Relaxed surfaces of Mo5Ge3 (I4/mcm)

Miller indices refer to the conventional cell with roughly a = 9.8 Å, c = 5.0 Å. A slab's termination, or an adsorbate's site, needn't be the most stable one. Unless it was free, the lattice is the bulk crystal's, which may come from another functional.

A (110) slab (12 Ge and 20 Mo atoms), relaxed in r2SCAN with the first 12 atoms held:
32
Lattice="4.9583 0 0 2.4791 6.9632 0 0 0 27.4446" pbc="T T F"
Mo 4.958 1.062 12.112
Mo 4.958 5.901 12.112
Ge 4.958 3.482 13.109
Mo 2.479 2.141 13.191
Mo 2.479 4.822 13.191
Ge 1.24 0 14.253
Ge 3.719 0 14.253
Mo 4.958 2.141 15.315
Mo 4.958 4.822 15.315
Ge 2.479 3.482 15.398
Mo 2.479 1.062 16.394
Mo 2.479 5.901 16.394
Ge 1.24 0 7.348
Ge 3.719 0 7.348
Ge 4.958 3.482 8.241
Mo 2.479 2.143 8.448
Mo 2.479 4.821 8.448
Mo 4.958 1.112 9.452
Mo 4.958 5.851 9.452
Mo 3.739 3.482 10.745
Mo 6.177 3.482 10.745
Ge 2.479 1.142 10.787
Ge 2.479 5.821 10.787
Ge 4.958 1.12 17.723
Ge 4.958 5.843 17.723
Mo 1.257 3.482 17.752
Mo 3.701 3.482 17.752
Mo 2.479 1.123 18.998
Mo 2.479 5.84 18.998
Mo 4.958 2.274 19.951
Mo 4.958 4.69 19.951
Ge 2.479 3.482 20.354

A (001) slab (30 Ge and 50 Mo atoms), relaxed in r2SCAN:
80
Lattice="9.8475 0 0 0 9.8475 0 0 0 26.9757" pbc="T T F"
Ge 0 0 7.282
Mo 0 4.924 7.468
Ge 8.08 3.175 8.205
Ge 1.768 6.673 8.205
Ge 3.243 1.692 8.451
Ge 6.605 8.156 8.451
Mo 0.646 2.271 8.647
Mo 9.202 7.576 8.647
Mo 2.532 4.224 8.702
Mo 7.316 5.623 8.702
Mo 7.622 0.675 8.769
Mo 5.639 2.591 8.784
Mo 4.208 7.257 8.784
Mo 2.225 9.172 8.769
Mo 4.924 0 9.513
Ge 4.924 4.924 9.454
Mo 0 4.924 9.732
Ge 0 0 9.79
Mo 2.29 0.766 11.032
Ge 6.56 1.632 11.037
Mo 9.072 2.304 10.994
Mo 4.177 2.652 11.017
Ge 1.652 3.265 11.038
Mo 7.212 4.173 10.968
Mo 2.635 5.674 10.968
Ge 8.196 6.582 11.038
Mo 5.67 7.196 11.017
Mo 0.776 7.543 10.994
Ge 3.287 8.216 11.037
Mo 7.557 9.081 11.032
Mo 4.924 0 12.177
Ge 4.924 4.924 12.189
Ge 0 0 12.254
Mo 0 4.924 12.279
Mo 7.572 0.767 13.488
Ge 3.294 1.639 13.488
Mo 0.77 2.258 13.488
Mo 5.678 2.674 13.488
Ge 8.187 3.275 13.488
Mo 2.677 4.163 13.488
Mo 7.17 5.684 13.488
Ge 1.66 6.572 13.488
Mo 4.169 7.173 13.488
Mo 9.078 7.589 13.488
Ge 6.554 8.208 13.488
Mo 2.275 9.08 13.488
Ge 0 0 14.721
Mo 0 4.924 14.697
Mo 4.924 0 14.799
Ge 4.924 4.924 14.786
Mo 2.29 0.766 15.944
Ge 6.56 1.632 15.939
Ge 1.652 3.265 15.938
Ge 8.196 6.582 15.938
Ge 3.287 8.216 15.939
Mo 7.557 9.081 15.944
Mo 9.072 2.304 15.981
Mo 4.177 2.652 15.958
Mo 7.212 4.173 16.008
Mo 2.635 5.674 16.008
Mo 5.67 7.196 15.958
Mo 0.776 7.543 15.981
Ge 0 0 17.186
Mo 0 4.924 17.244
Mo 4.924 0 17.462
Ge 4.924 4.924 17.522
Mo 7.622 0.675 18.207
Mo 5.639 2.591 18.192
Mo 4.208 7.257 18.192
Mo 2.225 9.172 18.207
Mo 0.646 2.271 18.328
Mo 2.532 4.224 18.274
Mo 7.316 5.623 18.274
Mo 9.202 7.576 18.328
Ge 3.243 1.692 18.525
Ge 6.605 8.156 18.525
Ge 8.08 3.175 18.771
Ge 1.768 6.673 18.771
Mo 0 4.924 19.507
Ge 0 0 19.694
